Relaxed structures: Ag(001) on TaN-ended Ta2N(−12−11) (ε-Fe2N structure)

The metal film is strained to fit the substrate, and the learned potential PET-MAD placed it. DFT then relaxed the substrate's upper half and the film's two nearest planes, with the rest of the film rigid.

The substrate's slab alone (24 N and 48 Ta atoms), relaxed in r2SCAN+rVV10:
72
Lattice="5.7922 7.0747 0 -8.6411 7.0747 0 0 0 27.5327" pbc="T T F"
N -0.527 0.43 5.5
N -1.951 7.505 5.5
N -0.261 4.167 6.297
Ta -7.742 6.339 6.347
Ta -0.525 6.339 6.347
N -5.561 6.509 6.298
N 1.656 6.509 6.298
N -1.685 11.241 6.297
Ta -2.348 4.039 6.504
Ta -5.846 8.58 6.499
Ta 1.37 8.58 6.499
Ta -3.772 11.113 6.504
Ta -0.062 2.023 6.606
Ta -3.421 6.739 6.606
Ta 3.796 6.739 6.606
Ta -1.487 9.098 6.606
Ta -5.412 4.431 6.736
Ta 1.805 4.431 6.736
N -5.324 10.266 7.623
N 1.892 10.266 7.623
Ta -2.381 1.95 8.574
Ta -0.414 4.303 8.619
Ta -5.725 6.631 8.619
Ta 1.492 6.631 8.619
Ta -3.805 9.024 8.574
Ta -1.838 11.378 8.619
N -0.253 2.177 8.788
N -3.608 6.893 8.788
N 3.608 6.893 8.788
N -1.678 9.251 8.788
Ta -0.047 0.038 8.975
Ta 1.884 2.397 8.974
Ta -3.403 4.754 8.974
Ta 3.814 4.754 8.974
Ta -1.471 7.113 8.975
Ta 0.46 9.472 8.974
N -7.213 5.905 9.959
N 0.004 5.905 9.959
Ta -0.452 2.338 10.933
Ta -5.747 4.704 10.924
Ta 1.47 4.704 10.924
Ta -3.807 7.055 10.933
Ta 3.41 7.055 10.933
Ta -1.876 9.412 10.933
N 1.69 2.588 11.161
N -3.629 4.906 11.161
N 3.587 4.906 11.161
N 0.265 9.663 11.161
Ta -3.387 2.772 11.309
Ta -1.484 5.171 11.288
Ta -6.787 7.508 11.289
Ta 0.429 7.508 11.289
Ta -4.811 9.847 11.309
Ta -2.909 12.245 11.288
N -3.304 8.611 12.316
N 3.912 8.611 12.316
Ta -1.786 7.37 13.18
Ta 5.431 7.369 13.18
Ta 1.486 2.688 13.253
Ta -3.767 5.086 13.253
Ta 3.45 5.086 13.253
Ta 0.062 9.762 13.253
Ta -1.372 3.214 13.462
Ta -6.682 5.47 13.458
Ta 0.535 5.47 13.458
Ta -4.846 7.783 13.466
Ta 2.37 7.783 13.466
Ta -2.796 10.288 13.462
N -1.635 5.28 13.637
N -6.924 7.634 13.636
N 0.293 7.634 13.636
N -3.059 12.355 13.637

The strained film alone (48 Ag atoms), relaxed in r2SCAN+rVV10:
48
Lattice="5.7922 7.0747 0 -8.6411 7.0747 0 0 0 27.5327" pbc="T T F"
Ag -0.46 1.991 16.005
Ag -2.621 3.759 16.005
Ag 1.47 4.349 16.005
Ag -4.781 5.528 16.005
Ag -0.69 6.118 16.005
Ag 3.401 6.707 16.005
Ag -6.941 7.297 16.005
Ag -2.85 7.886 16.005
Ag 1.241 8.476 16.005
Ag -5.01 9.655 16.005
Ag -0.919 10.245 16.005
Ag -3.08 12.013 16.005
Ag 1.586 2.286 17.971
Ag -0.574 4.055 17.971
Ag 3.517 4.644 17.971
Ag -2.735 5.824 17.971
Ag 1.356 6.413 17.971
Ag 5.447 7.003 17.971
Ag -4.895 7.592 17.971
Ag -0.804 8.182 17.971
Ag 3.287 8.771 17.971
Ag -2.964 9.95 17.971
Ag 1.127 10.54 17.971
Ag -1.033 12.309 17.971
Ag -0.458 1.993 19.982
Ag -2.618 3.762 19.982
Ag 1.473 4.351 19.982
Ag -4.778 5.531 19.982
Ag -0.687 6.12 19.982
Ag 3.404 6.71 19.982
Ag -6.939 7.299 19.982
Ag -2.848 7.889 19.982
Ag 1.243 8.478 19.982
Ag -5.008 9.658 19.982
Ag -0.917 10.247 19.982
Ag -3.077 12.016 19.982
Ag 1.588 2.288 22.019
Ag -0.573 4.057 22.019
Ag 3.518 4.646 22.019
Ag -2.733 5.825 22.019
Ag 1.358 6.415 22.019
Ag 5.449 7.005 22.019
Ag -4.893 7.594 22.019
Ag -0.802 8.184 22.019
Ag 3.289 8.773 22.019
Ag -2.962 9.952 22.019
Ag 1.129 10.542 22.019
Ag -1.032 12.31 22.019
